Relaxed surfaces of PtCo3Ga4 (P4/mmm)

Miller indices refer to the conventional cell with roughly a = 5.8 Å, c = 3.0 Å. A slab's termination, or an adsorbate's site, needn't be the most stable one. Unless it was free, the lattice is the bulk crystal's, which may come from another functional.

A (201) slab (18 Co, 24 Ga and 6 Pt atoms, net moment 2.9 μB), relaxed in r2SCAN:
48
Lattice="5.7534 0 0 0 8.3546 0 0 0 24.7533" pbc="T T F"
Ga 1.509 6.501 7.003
Ga 4.245 6.501 7.003
Co 2.877 0.238 7.137
Ga 1.453 2.247 7.079
Ga 4.301 2.247 7.079
Co 0 0.163 7.224
Pt 0 4.358 7.166
Co 2.877 4.361 7.25
Ga 1.533 0.302 9.178
Ga 4.221 0.302 9.178
Co 0 2.305 9.294
Co 2.877 2.36 9.276
Ga 1.488 4.386 9.265
Ga 4.266 4.386 9.265
Pt 0 6.544 9.314
Co 2.877 6.51 9.31
Co 2.877 0.264 11.345
Ga 1.523 2.406 11.277
Ga 4.231 2.406 11.277
Co 0 4.444 11.323
Co 2.877 4.448 11.327
Pt 0 0.274 11.364
Ga 1.514 6.486 11.399
Ga 4.239 6.486 11.399
Pt 0 2.362 13.389
Co 2.877 2.372 13.408
Ga 1.514 4.504 13.354
Ga 4.239 4.504 13.354
Co 0 6.547 13.43
Co 2.877 6.542 13.427
Ga 1.523 0.23 13.476
Ga 4.231 0.23 13.476
Pt 0 4.446 15.44
Co 2.877 4.481 15.443
Co 0 0.331 15.46
Co 2.877 0.276 15.477
Ga 1.488 6.605 15.488
Ga 4.266 6.605 15.488
Ga 1.533 2.334 15.576
Ga 4.221 2.334 15.576
Co 0 2.473 17.53
Co 2.877 6.63 17.503
Co 2.877 2.399 17.617
Pt 0 6.633 17.588
Ga 1.453 0.389 17.674
Ga 4.301 0.389 17.674
Ga 1.509 4.489 17.75
Ga 4.245 4.489 17.75

A (110) slab (9 Co, 12 Ga and 3 Pt atoms, net moment 1.9 μB), relaxed in r2SCAN with the first 8 atoms held:
24
Lattice="2.9965 0 0 0 8.1844 0 0 0 24.558" pbc="T T F"
Ga 1.498 4.218 11.202
Co 0 2.165 11.302
Co 0 6.258 11.302
Ga 1.498 0.113 11.403
Co 0 0.143 13.348
Pt 0 4.235 13.348
Ga 1.498 6.382 13.341
Ga 1.498 2.089 13.356
Ga 1.498 0.081 6.921
Co 0 2.123 7.247
Ga 1.498 4.181 7.179
Co 0 6.232 7.284
Ga 1.498 2.233 9.23
Ga 1.498 6.131 9.249
Pt 0 0.099 9.287
Co 0 4.168 9.275
Ga 1.498 0.184 15.32
Co 0 6.289 15.337
Co 0 2.238 15.352
Ga 1.498 4.24 15.538
Pt 0 0.168 17.39
Co 0 4.27 17.437
Ga 1.498 6.229 17.548
Ga 1.498 2.304 17.605

A (301) slab (21 Co, 28 Ga and 7 Pt atoms, net moment 4.6 μB), relaxed in r2SCAN with the first 20 atoms held:
56
Lattice="5.7534 0 0 0 10.7095 0 0 0 25.1582" pbc="T T F"
Ga 1.514 2.946 10.83
Ga 4.239 2.946 10.83
Co 0 0.933 11.182
Co 2.877 0.933 11.182
Ga 1.514 9.63 11.534
Ga 4.239 9.63 11.534
Pt 0 7.546 11.996
Co 2.877 7.546 11.996
Ga 1.514 5.461 12.459
Ga 4.239 5.461 12.459
Co 0 3.449 12.81
Co 2.877 3.449 12.81
Ga 1.514 1.436 13.162
Ga 4.239 1.436 13.162
Pt 0 10.061 13.625
Co 2.877 10.061 13.625
Ga 1.514 7.976 14.087
Ga 4.239 7.976 14.087
Co 0 5.964 14.439
Co 2.877 5.964 14.439
Co 2.877 10.272 7.333
Pt 0 10.427 7.268
Ga 1.376 8.351 7.352
Ga 4.377 8.351 7.352
Co 2.877 6.571 7.962
Co 0 6.485 8.063
Ga 1.522 4.55 8.155
Ga 4.232 4.55 8.155
Pt 0 2.56 8.721
Co 2.877 2.585 8.835
Ga 1.483 0.521 9.14
Ga 4.271 0.521 9.14
Co 2.877 9.18 9.532
Co 0 9.11 9.629
Ga 1.528 7.111 9.903
Ga 4.225 7.111 9.903
Pt 0 5.016 10.424
Co 2.877 5.039 10.433
Ga 1.496 3.956 14.8
Ga 4.258 3.956 14.8
Pt 0 1.88 15.193
Co 2.877 1.878 15.185
Ga 1.533 10.514 15.687
Ga 4.22 10.514 15.687
Co 0 8.431 16.041
Co 2.877 8.378 16.157
Ga 1.464 6.414 16.561
Ga 4.289 6.414 16.561
Co 2.877 4.34 16.773
Pt 0 4.378 16.889
Ga 1.517 2.358 17.464
Ga 4.236 2.358 17.464
Co 0 0.386 17.565
Co 2.877 0.316 17.664
Ga 1.391 9.141 17.992
Ga 4.362 9.141 17.992
